Relaxed point defects in MgZnO2 (R-3m)

Each is one defect in a periodic cell, named by the atoms that it adds and removes. Nearby atoms may have rearranged, and its site needn't be the most stable one. Unless it was free, the lattice is the bulk crystal's, which may come from another functional.

One Zn vacancy (Mg49O98Zn48, charge -2), relaxed in r2SCAN:
195
Lattice="10.5029 -6.0638 -4.875 0 12.1277 -4.875 10.5029 6.0638 4.875" pbc="T T T"
O 10.503 4.335 -8.572
O 9.005 6.929 -8.572
O 12 6.929 -8.572
Zn 10.503 2.608 -7.297
Zn 9.002 5.197 -7.297
Zn 12.004 5.197 -7.298
Zn 7.51 7.792 -7.297
Zn 10.503 7.798 -7.298
Zn 13.496 7.792 -7.297
O 10.503 0.864 -6.053
O 9.003 3.455 -6.074
O 12.003 3.455 -6.074
O 7.493 6.07 -6.074
O 10.503 6.064 -6.057
O 13.513 6.07 -6.074
O 5.999 8.664 -6.053
O 8.993 8.668 -6.074
O 12.013 8.668 -6.074
O 15.007 8.664 -6.053
Mg 9.004 -3.467 -4.875
Mg 7.501 -0.864 -4.875
Mg 10.503 -0.863 -4.874
Mg 6.004 1.729 -4.875
Mg 9.001 1.745 -4.866
Mg 12.004 1.745 -4.866
Mg 4.499 4.335 -4.875
Mg 7.488 4.324 -4.885
Mg 13.517 4.324 -4.885
Mg 3.002 6.928 -4.875
Mg 6.011 6.923 -4.866
Mg 14.995 6.923 -4.866
Mg 1.499 9.531 -4.875
Mg 4.504 9.527 -4.874
Mg 7.513 9.524 -4.866
Mg 10.503 9.545 -4.885
Mg 13.493 9.524 -4.866
Mg 16.502 9.528 -4.874
Mg 10.503 4.381 -4.809
Mg 9.045 6.905 -4.809
Mg 11.96 6.905 -4.809
O 8.91 5.145 -3.766
O 12.095 5.145 -3.766
O 10.503 7.903 -3.766
O 7.501 -2.6 -3.7
O 10.503 -2.599 -3.7
O 13.504 -2.6 -3.7
O 6.003 -0.006 -3.693
O 9.005 -0.003 -3.697
O 12 -0.003 -3.697
O 15.002 -0.006 -3.693
O 4.504 2.601 -3.689
O 7.49 2.581 -3.7
O 10.503 2.597 -3.703
O 13.516 2.581 -3.7
O 16.501 2.601 -3.689
O 2.996 5.202 -3.693
O 5.98 5.196 -3.7
O 15.025 5.196 -3.7
O 18.009 5.202 -3.693
O 1.499 7.796 -3.7
O 4.499 7.801 -3.697
O 7.5 7.798 -3.703
O 13.505 7.798 -3.703
O 16.506 7.801 -3.697
O 19.506 7.796 -3.7
O 3.001 10.395 -3.7
O 5.997 10.395 -3.697
O 8.993 10.415 -3.7
O 12.012 10.415 -3.7
O 15.009 10.395 -3.697
O 18.005 10.395 -3.7
O 4.501 12.995 -3.7
O 7.496 12.996 -3.693
O 10.503 12.991 -3.689
O 13.51 12.996 -3.693
O 16.505 12.995 -3.7
Zn 6.031 3.482 -2.453
Zn 14.974 3.482 -2.453
Zn 10.503 11.227 -2.454
Zn 6.003 -1.73 -2.438
Zn 8.999 -1.726 -2.441
Zn 12.007 -1.726 -2.441
Zn 15.003 -1.73 -2.438
Zn 4.508 0.866 -2.435
Zn 7.518 0.894 -2.438
Zn 10.503 0.901 -2.422
Zn 13.488 0.894 -2.438
Zn 16.497 0.866 -2.435
Zn 3.004 3.471 -2.435
Zn 18.002 3.471 -2.435
Zn 9.074 3.589 -2.438
Zn 11.932 3.589 -2.438
Zn 1.503 6.064 -2.438
Zn 4.533 6.064 -2.438
Zn 7.645 6.064 -2.438
Zn 13.36 6.064 -2.438
Zn 16.473 6.064 -2.438
Zn 19.503 6.064 -2.438
Zn 9.074 8.539 -2.438
Zn 11.932 8.54 -2.438
Zn 6.032 8.646 -2.422
Zn 14.974 8.645 -2.422
Zn 3.004 8.657 -2.441
Zn 18.002 8.657 -2.44
Zn 7.518 11.234 -2.438
Zn 13.488 11.234 -2.438
Zn 4.508 11.262 -2.441
Zn 16.498 11.262 -2.441
Zn 6.003 13.858 -2.438
Zn 8.999 13.854 -2.435
Zn 12.007 13.854 -2.435
Zn 15.003 13.858 -2.438
O 4.501 -0.867 -1.176
O 7.496 -0.868 -1.182
O 10.503 -0.863 -1.186
O 13.51 -0.868 -1.182
O 16.505 -0.867 -1.176
O 3.001 1.733 -1.175
O 5.997 1.733 -1.179
O 8.993 1.713 -1.176
O 12.012 1.714 -1.176
O 15.009 1.733 -1.179
O 18.005 1.733 -1.175
O 1.499 4.332 -1.176
O 4.499 4.327 -1.179
O 7.5 4.331 -1.172
O 13.505 4.331 -1.172
O 16.506 4.327 -1.179
O 19.507 4.332 -1.176
O 2.996 6.926 -1.182
O 5.98 6.932 -1.176
O 15.026 6.932 -1.176
O 18.009 6.926 -1.182
O 4.504 9.527 -1.186
O 7.49 9.547 -1.176
O 10.503 9.531 -1.172
O 13.516 9.547 -1.176
O 16.502 9.527 -1.186
O 6.003 12.134 -1.182
O 9.005 12.131 -1.179
O 12.001 12.131 -1.179
O 15.002 12.134 -1.182
O 7.501 14.728 -1.176
O 10.503 14.726 -1.175
O 13.504 14.728 -1.176
O 10.503 4.225 -1.11
O 8.91 6.983 -1.11
O 12.095 6.984 -1.11
Mg 9.045 5.223 -0.066
Mg 11.96 5.223 -0.067
Mg 10.503 7.747 -0.067
Mg 0 0 0
Mg 2.998 0 0
Mg 6.004 0 0
Mg 8.998 0 0
Mg 12.008 0 0
Mg 15.001 0 0
Mg 18.007 0 0
Mg 1.499 2.597 0
Mg 4.504 2.601 -0.002
Mg 7.513 2.604 -0.01
Mg 10.503 2.583 0.009
Mg 13.493 2.604 -0.01
Mg 16.502 2.601 -0.002
Mg 3.002 5.2 0
Mg 6.011 5.205 -0.01
Mg 14.995 5.205 -0.01
Mg 4.499 7.793 0
Mg 7.488 7.804 0.009
Mg 13.517 7.804 0.009
Mg 6.004 10.399 0
Mg 9.001 10.384 -0.01
Mg 12.004 10.384 -0.01
Mg 7.501 12.992 0
Mg 10.503 12.991 -0.002
Mg 9.004 15.595 0
O 5.999 3.464 1.178
O 8.993 3.46 1.198
O 12.013 3.46 1.198
O 15.007 3.464 1.178
O 7.493 6.058 1.198
O 10.503 6.064 1.182
O 13.513 6.058 1.198
O 9.003 8.673 1.198
O 12.003 8.674 1.198
O 10.503 11.264 1.178
Zn 7.51 4.336 2.421
Zn 10.503 4.33 2.422
Zn 13.496 4.336 2.421
Zn 9.001 6.931 2.422
Zn 12.004 6.931 2.422
Zn 10.503 9.52 2.421
O 9.005 5.199 3.697
O 12 5.199 3.697
O 10.503 7.793 3.697

One Mg vacancy (Mg48O98Zn49, charge -2), relaxed in r2SCAN:
195
Lattice="10.5029 -6.0638 -4.875 0 12.1277 -4.875 10.5029 6.0638 4.875" pbc="T T T"
O 10.503 4.203 -8.474
O 8.892 6.994 -8.474
O 12.115 6.994 -8.474
Zn 9.061 5.231 -7.405
Zn 11.945 5.231 -7.405
Zn 10.503 7.729 -7.405
Zn 10.503 2.583 -7.289
Zn 7.489 7.804 -7.289
Zn 13.518 7.804 -7.289
O 10.503 0.87 -6.051
O 6.005 8.661 -6.051
O 15.002 8.661 -6.051
O 8.987 3.459 -6.033
O 12.019 3.459 -6.033
O 7.489 6.053 -6.033
O 10.503 6.064 -6.049
O 13.517 6.053 -6.033
O 9.005 8.679 -6.033
O 12.001 8.679 -6.033
Mg 9.036 -3.522 -4.875
Mg 7.504 -0.869 -4.875
Mg 10.503 -0.875 -4.882
Mg 6.001 1.734 -4.875
Mg 8.999 1.735 -4.87
Mg 12.007 1.735 -4.87
Mg 4.503 4.33 -4.875
Mg 7.509 4.335 -4.883
Mg 10.503 4.332 -4.892
Mg 13.498 4.335 -4.883
Mg 3 6.933 -4.875
Mg 6.002 6.926 -4.87
Mg 9.003 6.93 -4.892
Mg 12.003 6.93 -4.892
Mg 15.005 6.926 -4.87
Mg 4.494 9.533 -4.882
Mg 7.506 9.531 -4.87
Mg 10.503 9.522 -4.883
Mg 13.501 9.531 -4.87
Mg 16.513 9.533 -4.882
Mg 1.468 9.586 -4.875
O 7.49 -2.571 -3.697
O 10.503 -2.597 -3.701
O 13.517 -2.571 -3.697
O 6.002 0.007 -3.699
O 9.005 0.002 -3.692
O 12.001 0.002 -3.692
O 15.004 0.007 -3.699
O 4.504 2.6 -3.696
O 7.499 2.599 -3.689
O 10.503 2.6 -3.692
O 13.507 2.599 -3.689
O 16.503 2.6 -3.696
O 3.007 5.194 -3.699
O 6 5.195 -3.689
O 9.005 5.198 -3.692
O 12.002 5.198 -3.692
O 15.006 5.195 -3.689
O 17.999 5.194 -3.699
O 1.519 7.771 -3.697
O 4.505 7.798 -3.692
O 7.503 7.796 -3.692
O 10.503 7.795 -3.692
O 13.503 7.796 -3.692
O 16.502 7.798 -3.692
O 19.488 7.771 -3.697
O 3.003 10.394 -3.701
O 6.003 10.392 -3.692
O 9.005 10.398 -3.689
O 12.002 10.398 -3.689
O 15.004 10.392 -3.692
O 18.003 10.394 -3.701
O 4.533 12.991 -3.697
O 7.508 12.99 -3.699
O 10.503 12.991 -3.696
O 13.498 12.99 -3.699
O 16.474 12.991 -3.697
Zn 9.004 -1.76 -2.44
Zn 12.003 -1.76 -2.44
Zn 6.007 -1.725 -2.437
Zn 15 -1.725 -2.438
Zn 4.478 0.853 -2.436
Zn 7.499 0.86 -2.437
Zn 10.503 0.856 -2.438
Zn 13.507 0.86 -2.438
Zn 16.529 0.853 -2.436
Zn 2.978 3.451 -2.435
Zn 5.994 3.46 -2.437
Zn 9.004 3.468 -2.437
Zn 12.002 3.468 -2.438
Zn 15.013 3.46 -2.437
Zn 18.028 3.45 -2.436
Zn 1.51 6.064 -2.437
Zn 4.495 6.064 -2.438
Zn 7.506 6.064 -2.437
Zn 10.503 6.064 -2.437
Zn 13.501 6.064 -2.438
Zn 16.512 6.064 -2.438
Zn 19.497 6.064 -2.437
Zn 2.978 8.677 -2.44
Zn 5.994 8.668 -2.438
Zn 9.005 8.66 -2.438
Zn 12.002 8.66 -2.437
Zn 15.013 8.667 -2.438
Zn 18.028 8.677 -2.439
Zn 4.478 11.274 -2.44
Zn 7.499 11.267 -2.438
Zn 10.503 11.271 -2.437
Zn 13.507 11.267 -2.438
Zn 16.529 11.274 -2.439
Zn 6.007 13.852 -2.438
Zn 9.004 13.887 -2.435
Zn 12.003 13.887 -2.435
Zn 15 13.852 -2.438
O 4.533 -0.864 -1.178
O 7.508 -0.863 -1.176
O 10.503 -0.863 -1.179
O 13.498 -0.863 -1.176
O 16.474 -0.864 -1.178
O 3.003 1.734 -1.174
O 6.003 1.736 -1.183
O 9.005 1.73 -1.186
O 12.002 1.729 -1.186
O 15.004 1.736 -1.183
O 18.003 1.733 -1.174
O 4.505 4.33 -1.183
O 7.503 4.332 -1.183
O 10.503 4.333 -1.183
O 13.503 4.332 -1.183
O 16.502 4.33 -1.183
O 1.519 4.357 -1.178
O 19.488 4.356 -1.178
O 3.007 6.933 -1.176
O 6 6.933 -1.186
O 9.005 6.929 -1.183
O 12.002 6.929 -1.183
O 15.006 6.933 -1.186
O 17.999 6.933 -1.176
O 4.504 9.527 -1.179
O 7.499 9.529 -1.186
O 10.503 9.528 -1.183
O 13.508 9.529 -1.186
O 16.503 9.527 -1.179
O 6.002 12.121 -1.176
O 9.005 12.126 -1.183
O 12.001 12.126 -1.183
O 15.004 12.121 -1.176
O 7.49 14.698 -1.178
O 10.503 14.724 -1.174
O 13.517 14.698 -1.178
Mg 2.935 0 0
Mg 5.999 0 0
Mg 9.005 0 0
Mg 12.002 0 0
Mg 15.008 0 0
Mg 18.071 0 0
Mg 1.468 2.542 0
Mg 4.494 2.594 0.007
Mg 7.506 2.596 -0.005
Mg 10.503 2.606 0.008
Mg 13.501 2.596 -0.005
Mg 16.513 2.594 0.007
Mg 3 5.195 0
Mg 6.002 5.202 -0.005
Mg 9.004 5.198 0.017
Mg 12.003 5.198 0.017
Mg 15.005 5.202 -0.005
Mg 4.503 7.798 0
Mg 7.509 7.793 0.008
Mg 10.503 7.796 0.017
Mg 13.498 7.793 0.008
Mg 6.001 10.393 0
Mg 8.999 10.393 -0.005
Mg 12.007 10.393 -0.005
Mg 7.504 12.997 0
Mg 10.503 13.002 0.007
Mg 9.036 15.65 0
O 9.005 3.448 1.158
O 12.001 3.448 1.158
O 6.005 3.467 1.176
O 15.002 3.467 1.176
O 7.489 6.074 1.158
O 10.503 6.064 1.174
O 13.517 6.074 1.158
O 8.987 8.669 1.158
O 12.019 8.669 1.158
O 10.503 11.258 1.176
Zn 7.489 4.324 2.415
Zn 13.518 4.323 2.414
Zn 10.503 9.545 2.414
Zn 10.503 4.399 2.53
Zn 9.061 6.896 2.53
Zn 11.945 6.896 2.53
O 8.892 5.134 3.599
O 12.115 5.134 3.599
O 10.503 7.924 3.599
